Relaxed point defects in Ag2In2Se3S (C2)

Each is one defect in a periodic cell, named by the atoms that it adds and removes. Nearby atoms may have rearranged, and its site needn't be the most stable one. Unless it was free, the lattice is the bulk crystal's, which may come from another functional.

One interstitial Ag atom (Ag13In12S6Se18, charge +1), loosely relaxed in r2SCAN+rVV10:
49
Lattice="-6.5161 -9.1972 0.0304 6.5161 -9.1972 -0.0304 -5.4501 0 10.6156" pbc="T T T"
Ag 4.767 -9.1 0.948
Ag -2.032 -12.322 1.082
Ag -2.005 -6.243 1.063
Se 2.648 -10.726 1.245
Se -4.001 -7.894 1.225
Se 2.491 -4.781 1.206
In 0.657 -15.487 1.942
Ag 0.647 -12.297 1.948
In 0.685 -9.085 1.961
In 0.674 -3.106 1.957
S -1.336 -4.431 2.618
S -1.321 -10.477 2.671
S -1.358 -16.664 2.764
In -3.379 -15.314 3.361
In -3.413 -9.242 3.357
In -3.239 -3.07 3.393
Se -5.194 -10.944 4.1
Se 1.319 -7.791 4.096
Se -5.159 -4.794 4.055
Ag -0.789 -6.275 4.188
Ag -0.758 -12.357 4.336
Ag -7.224 -9.351 4.274
Se -2.75 -13.761 5.335
Se -2.764 -7.664 5.304
Se -2.718 -1.489 5.348
Ag 1.808 -9.291 6.391
Ag -4.721 -12.374 6.461
Ag -4.676 -6.299 6.531
Se -0.277 -4.742 6.454
Se -0.24 -10.868 6.556
Se -6.762 -7.826 6.561
In -2.065 -15.341 7.273
In -2.148 -9.271 7.251
In -2.077 -3.084 7.296
S -4.125 -4.355 7.929
S -4.068 -16.667 7.965
S -4.113 -10.577 8.038
In -6.159 -15.445 8.472
In -6.109 -9.213 8.651
In -6.153 -3.1 8.666
Se -1.485 -7.821 9.306
Se -7.929 -10.889 9.405
Se -7.993 -4.748 9.407
Ag -10.004 -9.333 9.521
Ag -3.505 -6.186 9.472
Ag -3.578 -12.401 9.669
Se -5.571 -13.963 10.559
Se -5.455 -7.607 10.584
Se -5.431 -1.545 10.609
